Relaxed structures: Fm-3m Ac(100) on Pmc21 InGaN2(100) [wurtzite (11-20)]

2 cells of Ac(100) on 1 of InGaN2(100), with [010] along [001]; the film is strained by +3.4% and −3.7% in the plane and −0.1% along its normal. The learned potential PET-MAD placed the film on the substrate, for up to three pairs of terminations. DFT then relaxed up to 6 Å on each side of the interface, with the rest of the substrate held and the rest of the film rigid, and the same atoms of each slab alone.

The interface (Ac10Ga14In14N28), relaxed in r2SCAN+rVV10:
66
Lattice="5.4497 0 0 0 5.8485 0 0 0 48" pbc="T T F"
N 1.891 2.066 6.515
N 4.616 3.784 6.511
Ga 0.09 2.215 6.838
Ga 2.816 3.635 6.838
In 5.43 4.876 8.149
In 2.705 0.974 8.15
N 4.872 1.088 8.255
N 2.149 4.763 8.255
Ga 0.01 2.002 9.928
N 1.956 2.067 9.877
Ga 2.736 3.847 9.928
N 4.682 3.783 9.875
In 2.726 1.012 11.563
N 4.896 1.078 11.563
In 0.001 4.837 11.563
N 2.172 4.771 11.563
Ga 0.007 1.987 13.233
N 1.951 2.085 13.233
N 4.676 3.763 13.233
Ga 2.732 3.862 13.233
In 2.726 1.012 14.904
N 4.896 1.078 14.904
In 0.001 4.837 14.904
N 2.172 4.771 14.904
Ga 0.007 1.987 16.575
N 1.951 2.085 16.575
N 4.676 3.763 16.575
Ga 2.732 3.862 16.575
In 2.726 1.012 18.245
N 4.896 1.078 18.245
In 0.001 4.837 18.245
N 2.172 4.771 18.245
Ga 0.007 1.987 19.916
N 1.951 2.085 19.916
N 4.676 3.763 19.916
Ga 2.732 3.862 19.916
In 2.726 1.012 21.586
N 4.896 1.078 21.586
In 0.001 4.837 21.586
N 2.172 4.771 21.586
Ga 0.007 1.987 23.257
N 1.951 2.085 23.257
N 4.676 3.763 23.257
Ga 2.732 3.862 23.257
In 2.714 1.016 24.946
N 4.884 1.066 24.894
N 2.159 4.78 24.894
In 5.439 4.83 24.946
Ga 5.423 1.951 26.557
N 1.922 2.106 26.615
N 4.646 3.737 26.614
Ga 2.698 3.892 26.556
N 4.856 1.01 28.161
N 2.131 4.833 28.161
In 2.641 1.147 28.381
In 5.366 4.695 28.38
Ac 5.274 1.517 30.42
Ac 2.549 4.321 30.418
Ac 2.526 1.413 33.407
Ac 5.251 4.42 33.405
Ac 5.242 1.454 36.196
Ac 2.517 4.379 36.196
Ac 2.51 1.467 38.882
Ac 5.235 4.391 38.882
Ac 5.23 1.474 41.498
Ac 2.506 4.398 41.498

The strained slab of Fm-3m Ac(100) alone (Ac10), relaxed in r2SCAN+rVV10:
10
Lattice="5.4497 0 0 0 5.8485 0 0 0 24" pbc="T T F"
Ac 5.262 1.428 6.535
Ac 2.537 4.352 6.535
Ac 2.538 1.428 9.215
Ac 5.263 4.352 9.215
Ac 5.263 1.425 11.984
Ac 2.538 4.349 11.984
Ac 2.531 1.438 14.671
Ac 5.256 4.362 14.671
Ac 5.251 1.445 17.286
Ac 2.526 4.369 17.286

The interface (Ac10Ga14In14N28), relaxed in r2SCAN+rVV10:
66
Lattice="5.4497 0 0 0 5.8485 0 0 0 48" pbc="T T F"
N 4.89 1.085 6.56
N 2.165 4.765 6.56
In 2.839 0.889 6.668
In 0.112 4.96 6.665
Ga 0.002 1.978 8.177
N 1.946 2.096 8.17
N 4.671 3.754 8.168
Ga 2.727 3.872 8.177
In 2.729 1.014 9.877
N 4.904 1.08 9.876
In 0.004 4.834 9.876
N 2.178 4.769 9.877
Ga 0.007 1.987 11.537
N 1.951 2.085 11.537
N 4.676 3.763 11.537
Ga 2.732 3.862 11.537
In 2.726 1.012 13.208
N 4.896 1.078 13.208
In 0.001 4.837 13.208
N 2.172 4.771 13.208
Ga 0.007 1.987 14.878
N 1.951 2.085 14.878
N 4.676 3.763 14.878
Ga 2.732 3.862 14.878
In 2.726 1.012 16.549
N 4.896 1.078 16.549
In 0.001 4.837 16.549
N 2.172 4.771 16.549
Ga 0.007 1.987 18.219
N 1.951 2.085 18.219
N 4.676 3.763 18.219
Ga 2.732 3.862 18.219
In 2.726 1.012 19.89
N 4.896 1.078 19.89
In 0.001 4.837 19.89
N 2.172 4.771 19.89
Ga 0.007 1.987 21.56
N 1.951 2.085 21.56
N 4.676 3.763 21.56
Ga 2.732 3.862 21.56
In 2.726 1.012 23.231
N 4.896 1.078 23.231
In 0.001 4.837 23.231
N 2.172 4.771 23.231
Ga 0.005 1.983 24.886
N 1.946 2.093 24.906
N 4.671 3.755 24.906
Ga 2.73 3.865 24.885
N 4.871 1.033 26.516
N 2.146 4.816 26.514
In 2.704 1.052 26.602
In 5.429 4.796 26.602
Ga 5.397 1.844 28.222
N 1.88 2.177 28.244
N 4.605 3.672 28.243
Ga 2.672 4.004 28.219
Ac 2.636 1.418 30.329
Ac 5.362 4.429 30.329
Ac 5.299 1.511 33.389
Ac 2.574 4.343 33.39
Ac 2.556 1.464 36.157
Ac 5.281 4.388 36.157
Ac 5.274 1.477 38.844
Ac 2.549 4.401 38.844
Ac 2.544 1.484 41.459
Ac 5.269 4.408 41.459
